Relaxed structures from a DFT study of these cases:
- atomic C on the Al-terminated Al3Ti(110) surface; 1.4 C atoms/nm²
- subsurface interstitial C under the Al-terminated Al3Ti(110) surface; 1.4 C atoms/nm²
- inward diffusion of C at the Al-terminated Al3Ti(110) surface; 1.4 C atoms/nm²
- outward diffusion of C at the Al-terminated Al3Ti(110) surface; 1.4 C atoms/nm²
- the transition state for diffusion of C into the Al-terminated Al3Ti(110) surface; 1.4 C atoms/nm²

They can include metastable forms, forms that only their symmetry keeps from distorting, and reference structures, such as a clean host or a free molecule. Many lattices were held, and may come from another functional. Learned potentials proposed many of the starting structures, and made any amorphous part.

A slab (42 Al, 1 C and 12 Ti atoms), relaxed in rev-vdW-DF2 with the first 18 atoms held:
55
Lattice="9.1961 0 0 -4.0263 7.6053 0 0 0 24.3" pbc="T T F"
Al 4.598 0 5.5
Al 6.992 1.268 5.5
Al 0.191 2.535 5.5
Al 2.585 3.803 5.5
Al 4.979 5.07 5.5
Al -1.823 6.338 5.5
Ti 0 0 6.854
Al 2.394 1.268 6.854
Ti 4.789 2.535 6.854
Al -2.013 3.803 6.854
Ti 0.381 5.07 6.854
Al 2.776 6.338 6.854
Al 4.598 0 8.209
Al 6.992 1.268 8.209
Al 0.191 2.535 8.209
Al 2.585 3.803 8.209
Al 4.979 5.07 8.209
Al -1.823 6.338 8.209
Ti 2.394 1.267 9.625
Al 4.788 2.534 9.564
Ti 7.182 3.802 9.623
Al 0.381 5.07 9.57
Ti 2.774 6.337 9.638
Al 5.168 7.603 9.573
Al 6.995 1.263 10.943
Al 0.19 2.533 10.932
Al 2.585 3.806 10.934
Al 4.977 5.075 10.943
Al -1.824 6.338 10.932
Al 0.575 7.604 10.935
Al 2.392 1.265 12.303
Ti 4.796 2.539 12.25
Al -2.009 3.804 12.302
Ti 0.387 5.073 12.274
Al 2.776 6.338 12.345
Ti 5.164 7.602 12.297
Al 4.598 0 13.642
Al 0.199 2.523 13.624
Al 2.585 3.802 13.641
Al -1.828 6.352 13.624
Al 7.007 1.249 13.652
Al 4.972 5.092 13.652
Ti 2.343 1.241 15.013
Al 4.657 2.466 15.03
Ti 7.166 3.794 15.048
Ti 2.77 6.335 15.105
Al 0.391 5.075 15.189
Al 5.149 7.594 15.254
Al 0.227 2.491 16.264
Al 2.551 3.792 16.296
Al -1.838 6.393 16.264
Al 0.544 7.583 16.297
Al 6.907 1.362 16.446
C 5.94 3.144 16.425
Al 5.009 4.947 16.446

A slab (42 Al, 1 C and 12 Ti atoms), relaxed in rev-vdW-DF2 with the first 18 atoms held:
55
Lattice="9.1961 0 0 -4.0263 7.6053 0 0 0 24.3" pbc="T T F"
Al 4.598 0 5.5
Al 6.992 1.268 5.5
Al 0.191 2.535 5.5
Al 2.585 3.803 5.5
Al 4.979 5.07 5.5
Al -1.823 6.338 5.5
Ti 0 0 6.854
Al 2.394 1.268 6.854
Ti 4.789 2.535 6.854
Al -2.013 3.803 6.854
Ti 0.381 5.07 6.854
Al 2.776 6.338 6.854
Al 4.598 0 8.209
Al 6.992 1.268 8.209
Al 0.191 2.535 8.209
Al 2.585 3.803 8.209
Al 4.979 5.07 8.209
Al -1.823 6.338 8.209
Al 0.004 0 9.569
Ti 2.396 1.265 9.646
Al 4.786 2.532 9.569
Ti 7.183 3.799 9.625
Al 0.385 5.063 9.567
Ti 2.778 6.336 9.625
Al 6.992 1.263 10.927
Al 0.194 2.531 10.943
Al 2.587 3.798 10.943
Al 4.983 5.068 10.927
Al -1.819 6.336 10.933
Al 0.571 7.602 10.933
Ti 4.791 2.533 12.274
Al 7.189 3.787 12.305
Ti 0.389 5.055 12.279
Al 2.785 6.324 12.305
Ti 5.17 7.602 12.274
Al 2.39 1.276 12.37
Al 6.993 1.264 13.631
Al 4.982 5.068 13.631
Al -1.816 6.307 13.624
Al 0.593 7.582 13.624
Al 0.174 2.536 13.654
Al 2.594 3.816 13.654
Ti 7.188 3.779 15.021
Ti 2.791 6.32 15.021
Al 4.853 2.479 15.127
Al 0.373 5.085 15.128
Al 5.179 7.521 15.127
Ti 2.385 1.284 15.209
Al 6.982 1.19 16.276
Al 5.049 5.034 16.277
Al -1.807 6.283 16.297
Al 0.607 7.562 16.297
Al -0.014 2.652 16.43
Al 2.602 4.038 16.43
C 1.848 2.299 16.749

A slab (42 Al, 1 C and 12 Ti atoms), relaxed in rev-vdW-DF2 with the first 18 atoms held:
55
Lattice="9.1961 0 0 -4.0263 7.6053 0 0 0 24.3" pbc="T T F"
Al 4.598 0 5.5
Al 6.992 1.268 5.5
Al 0.191 2.535 5.5
Al 2.585 3.803 5.5
Al 4.979 5.07 5.5
Al -1.823 6.338 5.5
Ti 0 0 6.854
Al 2.394 1.268 6.854
Ti 4.789 2.535 6.854
Al -2.013 3.803 6.854
Ti 0.381 5.07 6.854
Al 2.776 6.338 6.854
Al 4.598 0 8.209
Al 6.992 1.268 8.209
Al 0.191 2.535 8.209
Al 2.585 3.803 8.209
Al 4.979 5.07 8.209
Al -1.823 6.338 8.209
Al 9.193 0.002 9.568
Ti 2.393 1.268 9.621
Al 4.791 2.528 9.584
Ti 7.182 3.801 9.629
Al 0.378 5.076 9.566
Ti 2.775 6.34 9.624
Al 6.984 1.276 10.943
Al 0.186 2.541 10.931
Al 2.582 3.805 10.923
Al 4.982 5.061 10.936
Al -1.822 6.328 10.905
Al 4.595 0.004 10.971
Ti 9.191 0.002 12.271
Al 2.394 1.255 12.277
Ti 4.776 2.502 12.339
Al 7.172 3.783 12.339
Ti 0.376 5.098 12.28
Al 2.782 6.346 12.297
Al -1.849 6.322 13.546
Al 6.975 1.257 13.65
Al 0.156 2.562 13.625
Al 2.603 3.834 13.601
Al 5.004 5.04 13.638
Al 0.575 7.575 13.87
Ti 2.366 1.364 14.94
Ti 2.928 6.312 14.98
Al 0.069 0.027 15.128
Ti -1.987 3.835 15.105
Al 0.472 5.017 15.103
Al 4.814 2.401 15.385
C 3.752 0.519 16.01
Al -1.634 6.502 16.183
Al 7.169 1.299 16.297
Al 0.262 2.589 16.302
Al 2.65 3.869 16.257
Al 5.06 5.105 16.27
Al 1.224 7.14 16.712

A slab (42 Al, 1 C and 12 Ti atoms), relaxed in rev-vdW-DF2 with the first 18 atoms held:
55
Lattice="9.1961 0 0 -4.0263 7.6053 0 0 0 24.3" pbc="T T F"
Al 4.598 0 5.5
Al 6.992 1.268 5.5
Al 0.191 2.535 5.5
Al 2.585 3.803 5.5
Al 4.979 5.07 5.5
Al -1.823 6.338 5.5
Ti 0 0 6.854
Al 2.394 1.268 6.854
Ti 4.789 2.535 6.854
Al -2.013 3.803 6.854
Ti 0.381 5.07 6.854
Al 2.776 6.338 6.854
Al 4.598 0 8.209
Al 6.992 1.268 8.209
Al 0.191 2.535 8.209
Al 2.585 3.803 8.209
Al 4.979 5.07 8.209
Al -1.823 6.338 8.209
Al 0.377 5.067 9.537
Ti 2.392 1.266 9.626
Al 4.789 2.534 9.571
Ti -2.011 3.804 9.642
Ti 2.769 6.334 9.64
Al 5.165 7.602 9.577
Al 4.586 0.002 10.933
Al 6.979 1.262 10.946
Al 0.194 2.516 10.922
Al 2.58 3.792 10.933
Al 4.967 5.062 10.946
Al -1.836 6.352 10.922
Ti 0.378 5.068 12.238
Al 2.372 1.256 12.31
Ti 4.749 2.514 12.283
Al 7.099 3.757 12.311
Al 2.768 6.334 12.343
Ti 5.154 7.597 12.304
Al 4.561 0.007 13.639
Al 2.57 3.768 13.639
Al 6.936 1.224 13.673
Al 0.16 2.484 13.682
C -0.828 4.43 13.728
Al 4.911 5.048 13.673
Al -1.882 6.341 13.682
Ti 2.301 1.218 15.035
Ti 2.691 6.293 15.067
Al 4.692 2.484 15.183
Ti 7.093 3.755 15.178
Al 5.076 7.555 15.213
Al 0.308 5.031 15.351
Al 6.908 1.175 16.325
Al 2.485 3.729 16.3
Al 4.855 5.052 16.325
Al 0.455 7.564 16.3
Al 0.128 2.435 16.384
Al -1.941 6.342 16.384

A slab (42 Al, 1 C and 12 Ti atoms), relaxed in rev-vdW-DF2 with the first 18 atoms held:
55
Lattice="9.1961 0 0 -4.0263 7.6053 0 0 0 24.3" pbc="T T F"
Al 4.598 0 5.5
Al 6.992 1.268 5.5
Al 0.191 2.535 5.5
Al 2.585 3.803 5.5
Al 4.979 5.07 5.5
Al -1.823 6.338 5.5
Ti 0 0 6.854
Al 2.394 1.268 6.854
Ti 4.789 2.535 6.854
Al -2.013 3.803 6.854
Ti 0.381 5.07 6.854
Al 2.776 6.338 6.854
Al 4.598 0 8.209
Al 6.992 1.268 8.209
Al 0.191 2.535 8.209
Al 2.585 3.803 8.209
Al 4.979 5.07 8.209
Al -1.823 6.338 8.209
Al 0.003 -0.001 9.574
Ti 2.398 1.262 9.619
Al 4.788 2.533 9.574
Ti -2.014 3.804 9.631
Al 0.379 5.074 9.56
Ti 2.775 6.34 9.631
Al 7.003 1.274 10.939
Al 0.201 2.541 10.925
Al 2.575 3.798 10.925
Al 4.968 5.065 10.939
Al -1.825 6.332 10.934
Al 0.579 7.604 10.934
Ti 0.011 0.012 12.296
Al 2.411 1.236 12.298
Ti 4.773 2.533 12.296
Al 7.167 3.817 12.319
Ti 0.38 5.072 12.259
Al 2.773 6.359 12.318
Al 6.978 1.26 13.647
Al 0.126 2.499 13.598
Al 2.652 3.836 13.597
Al 4.995 5.078 13.647
Al -1.811 6.32 13.638
Al 0.581 7.586 13.637
Ti 2.38 1.299 15.031
Ti 7.149 3.795 15.035
Ti 2.804 6.363 15.034
C 1.383 3.177 15.082
Al 4.826 2.507 15.189
Al 0.41 5.022 15.164
Al 5.175 7.56 15.187
Al 6.966 1.225 16.272
Al 5.032 5.071 16.272
Al -1.771 6.27 16.31
Al 0.601 7.529 16.309
Al 0.117 2.431 16.468
Al 2.716 3.806 16.465

A slab (42 Al, 1 C and 12 Ti atoms), relaxed in rev-vdW-DF2 with the first 18 atoms held:
55
Lattice="9.1961 0 0 -4.0263 7.6053 0 0 0 24.3" pbc="T T F"
Al 4.598 0 5.5
Al 6.992 1.268 5.5
Al 0.191 2.535 5.5
Al 2.585 3.803 5.5
Al 4.979 5.07 5.5
Al -1.823 6.338 5.5
Ti 0 0 6.854
Al 2.394 1.268 6.854
Ti 4.789 2.535 6.854
Al -2.013 3.803 6.854
Ti 0.381 5.07 6.854
Al 2.776 6.338 6.854
Al 4.598 0 8.209
Al 6.992 1.268 8.209
Al 0.191 2.535 8.209
Al 2.585 3.803 8.209
Al 4.979 5.07 8.209
Al -1.823 6.338 8.209
Al 4.767 2.576 9.545
Ti 2.403 1.268 9.649
Ti 7.177 3.795 9.648
Al 0.391 5.039 9.569
Ti 2.788 6.313 9.603
Al -4.006 7.58 9.57
Al 7.056 1.288 10.885
Al 2.569 3.827 10.935
Al 4.968 5.097 10.935
Al 0.52 7.563 10.885
Al 0.202 2.54 10.952
Al -1.833 6.331 10.952
C 5.721 0.773 12.346
Al 2.36 1.292 12.341
Ti 4.795 2.522 12.274
Al -2.015 3.846 12.34
Ti 0.372 5.04 12.287
Al 2.71 6.461 12.345
Ti -3.997 7.596 12.287
Al 0.202 2.547 13.642
Al -1.841 6.334 13.642
Al 2.571 3.83 13.676
Al 4.962 5.095 13.677
Al 7.089 1.268 13.756
Al 0.516 7.524 13.756
Ti 2.398 1.247 15.057
Ti -2.001 3.787 15.056
Ti 2.795 6.297 15.122
Al 4.781 2.546 15.232
Al 0.402 5.032 15.228
Al 5.187 7.565 15.227
Al 0.188 2.501 16.297
Al 2.589 3.769 16.327
Al 5.004 5.047 16.327
Al -1.795 6.319 16.297
Al 6.982 1.239 16.362
Al 0.598 7.596 16.361

A slab (42 Al, 1 C and 12 Ti atoms), relaxed in rev-vdW-DF2 with the first 18 atoms held:
55
Lattice="9.1961 0 0 -4.0263 7.6053 0 0 0 24.3" pbc="T T F"
Al 4.598 0 5.5
Al 6.992 1.268 5.5
Al 0.191 2.535 5.5
Al 2.585 3.803 5.5
Al 4.979 5.07 5.5
Al -1.823 6.338 5.5
Ti 0 0 6.854
Al 2.394 1.268 6.854
Ti 4.789 2.535 6.854
Al -2.013 3.803 6.854
Ti 0.381 5.07 6.854
Al 2.776 6.338 6.854
Al 4.598 0 8.209
Al 6.992 1.268 8.209
Al 0.191 2.535 8.209
Al 2.585 3.803 8.209
Al 4.979 5.07 8.209
Al -1.823 6.338 8.209
Al 0.374 5.053 9.55
Al -0.013 0.024 9.605
Ti 2.398 1.28 9.626
Al 4.809 2.516 9.59
Ti 2.772 6.312 9.556
Ti 7.176 3.809 9.684
Al 2.602 3.784 10.909
Al 4.985 5.081 10.935
Al -1.844 6.389 10.942
Al 0.555 7.579 10.876
Al 7.005 1.263 10.966
Al 0.189 2.565 10.961
Ti 0.404 5.133 12.244
Al 2.81 6.228 12.179
Al 2.471 1.324 12.326
Ti 4.922 2.555 12.326
Ti 9.099 0.138 12.392
Al -1.959 3.955 12.38
C 6.67 0.484 12.89
Al 4.727 0.081 13.601
Al 2.75 3.933 13.622
Al 0.414 2.756 13.655
Al 5.086 5.231 13.654
Al -1.739 6.492 13.656
Al 7.288 1.763 14.13
Ti 2.957 6.661 14.853
Ti 2.607 1.491 15.055
Ti -1.854 4.108 15.138
Al 0.565 5.316 15.142
Al 0.186 0.251 15.296
Al 4.96 2.801 15.342
Al 4.812 0.254 16.279
Al 0.361 2.786 16.326
Al 2.744 4.085 16.276
Al 5.107 5.345 16.311
Al -1.628 6.602 16.306
Al 7.168 1.498 16.647
